Relaxed structures: Fm-3m ZrN(100) on I4/mmm BaO2(001)

5 cells of ZrN(100) on 4 of BaO2(001), with [031] along [100]; the film is strained by +4.7% and +4.7% in the plane and −1.6% along its normal. The learned potential PET-MAD placed the film on the substrate, for up to three pairs of terminations. DFT then relaxed up to 6 Å on each side of the interface, with the rest of the substrate held and the rest of the film rigid, and the same atoms of each slab alone.

The interface (24 Ba, 30 N, 48 O and 30 Zr atoms), relaxed in r2SCAN+rVV10:
132
Lattice="7.5807 0 0 0 7.5807 0 0 0 46.08" pbc="T T F"
O 3.787 3.781 6.58
O 7.577 3.781 6.58
O 3.787 7.572 6.58
O 7.577 7.572 6.58
Ba 1.89 1.881 7.339
Ba 5.68 1.881 7.339
Ba 1.89 5.672 7.339
Ba 5.68 5.672 7.339
O 3.784 3.783 8.074
O 7.574 3.783 8.074
O 3.784 7.573 8.074
O 7.574 7.573 8.074
O 1.892 1.896 9.977
O 5.683 1.896 9.977
O 1.892 5.687 9.977
O 5.683 5.687 9.977
Ba 3.787 3.784 10.719
Ba 7.577 3.784 10.719
Ba 3.787 7.574 10.719
Ba 7.577 7.574 10.719
O 1.895 1.895 11.456
O 5.686 1.895 11.456
O 1.895 5.686 11.456
O 5.686 5.686 11.456
O 0 0 13.372
O 3.79 0 13.372
O 0 3.79 13.372
O 3.79 3.79 13.372
Ba 1.895 1.895 14.117
Ba 5.686 1.895 14.117
Ba 1.895 5.686 14.117
Ba 5.686 5.686 14.117
O 0 0 14.862
O 3.79 0 14.862
O 0 3.79 14.862
O 3.79 3.79 14.862
O 1.895 1.895 16.779
O 5.686 1.895 16.779
O 1.895 5.686 16.779
O 5.686 5.686 16.779
Ba 0 0 17.524
Ba 3.79 0 17.524
Ba 0 3.79 17.524
Ba 3.79 3.79 17.524
O 1.895 1.895 18.269
O 5.686 1.895 18.269
O 1.895 5.686 18.269
O 5.686 5.686 18.269
O 0 0 20.185
O 3.79 0 20.185
O 0 3.79 20.185
O 3.79 3.79 20.185
Ba 5.679 1.894 20.75
Ba 1.894 1.886 20.818
Ba 1.897 5.692 21.003
Ba 5.688 5.691 21.082
O 3.832 0.134 21.645
O 7.556 0.131 21.678
O 3.8 3.665 21.68
O 7.557 3.66 21.652
O 1.97 5.827 23.497
O 5.766 5.712 23.702
Ba 7.101 3.611 24.162
Ba 3.93 7.511 24.162
O 1.681 1.779 24.578
Ba 3.257 4.017 24.645
Ba 0.246 7.015 24.599
O 5.382 1.869 25.097
O 2.056 1.583 25.96
O 5.349 2.964 26.051
O 0.749 4.73 26.066
O 3.603 6.056 26.154
Zr 0.625 4.7 27.931
Zr 2.108 1.597 27.967
Zr 3.797 6.16 27.987
Zr 5.184 3.037 28.09
N 4.496 0.837 28.198
N 7.48 2.285 28.211
N 2.981 3.782 28.206
N 5.99 5.444 28.199
N 1.297 6.967 28.21
Zr 6.72 0.106 28.316
N 2.166 1.597 30.303
N 5.205 3.095 30.347
N 0.666 4.627 30.348
N 6.722 0.081 30.383
Zr 4.383 0.867 30.417
Zr 7.543 2.408 30.408
Zr 2.921 3.881 30.369
Zr 5.941 5.338 30.416
N 3.688 6.138 30.366
Zr 1.457 6.85 30.401
Zr 6.722 0.075 32.662
N 4.448 0.833 32.662
Zr 2.174 1.591 32.662
N 7.48 2.349 32.662
Zr 5.206 3.107 32.662
N 2.932 3.865 32.662
Zr 0.658 4.623 32.662
N 5.964 5.381 32.662
Zr 3.69 6.139 32.662
N 1.416 6.897 32.662
N 6.722 0.075 34.916
Zr 4.448 0.833 34.916
N 2.174 1.591 34.916
Zr 7.48 2.349 34.916
N 5.206 3.107 34.916
Zr 2.932 3.865 34.916
N 0.658 4.623 34.916
Zr 5.964 5.381 34.916
N 3.69 6.139 34.916
Zr 1.416 6.897 34.916
Zr 6.721 0.073 37.161
N 4.448 0.832 37.199
Zr 2.173 1.589 37.161
N 7.48 2.348 37.199
Zr 5.205 3.105 37.161
N 2.932 3.864 37.199
Zr 0.657 4.621 37.161
N 5.964 5.38 37.199
Zr 3.689 6.138 37.161
N 1.416 6.896 37.199
Zr 4.448 0.832 39.31
Zr 7.48 2.348 39.31
Zr 2.932 3.864 39.31
Zr 5.964 5.38 39.31
Zr 1.415 6.896 39.31
N 6.723 0.074 39.469
N 2.175 1.59 39.469
N 5.207 3.106 39.469
N 0.659 4.622 39.469
N 3.691 6.139 39.469

The strained slab of Fm-3m ZrN(100) alone (30 N and 30 Zr atoms), relaxed in r2SCAN+rVV10:
60
Lattice="7.5807 0 0 0 7.5807 0 0 0 25.6" pbc="T T F"
N 4.448 0.832 7.146
N 7.481 2.349 7.146
N 2.932 3.865 7.146
N 5.964 5.381 7.146
N 1.416 6.897 7.146
Zr 6.722 0.074 7.283
Zr 2.174 1.59 7.283
Zr 5.206 3.107 7.283
Zr 0.657 4.623 7.283
Zr 3.69 6.139 7.283
N 6.722 0.075 9.383
Zr 4.448 0.833 9.448
N 2.174 1.591 9.383
Zr 7.48 2.349 9.448
N 5.206 3.107 9.383
Zr 2.932 3.865 9.448
N 0.657 4.623 9.383
Zr 5.964 5.381 9.448
N 3.69 6.139 9.383
Zr 1.415 6.897 9.448
Zr 6.722 0.075 11.673
N 4.448 0.833 11.673
Zr 2.174 1.591 11.673
N 7.48 2.349 11.673
Zr 5.206 3.107 11.673
N 2.932 3.865 11.673
Zr 0.657 4.623 11.673
N 5.964 5.381 11.673
Zr 3.69 6.139 11.673
N 1.416 6.898 11.673
N 6.722 0.075 13.927
Zr 4.448 0.833 13.927
N 2.174 1.591 13.927
Zr 7.48 2.349 13.927
N 5.206 3.107 13.927
Zr 2.932 3.865 13.927
N 0.657 4.623 13.927
Zr 5.964 5.381 13.927
N 3.69 6.139 13.927
Zr 1.416 6.898 13.927
Zr 6.721 0.073 16.172
N 4.448 0.832 16.21
Zr 2.173 1.589 16.172
N 7.48 2.348 16.21
Zr 5.205 3.106 16.172
N 2.932 3.864 16.21
Zr 0.656 4.622 16.172
N 5.964 5.38 16.21
Zr 3.689 6.138 16.172
N 1.415 6.896 16.21
Zr 4.447 0.832 18.321
Zr 7.48 2.348 18.321
Zr 2.931 3.864 18.321
Zr 5.964 5.38 18.321
Zr 1.415 6.896 18.321
N 6.723 0.074 18.479
N 2.175 1.591 18.479
N 5.207 3.107 18.479
N 0.659 4.623 18.479
N 3.691 6.139 18.479
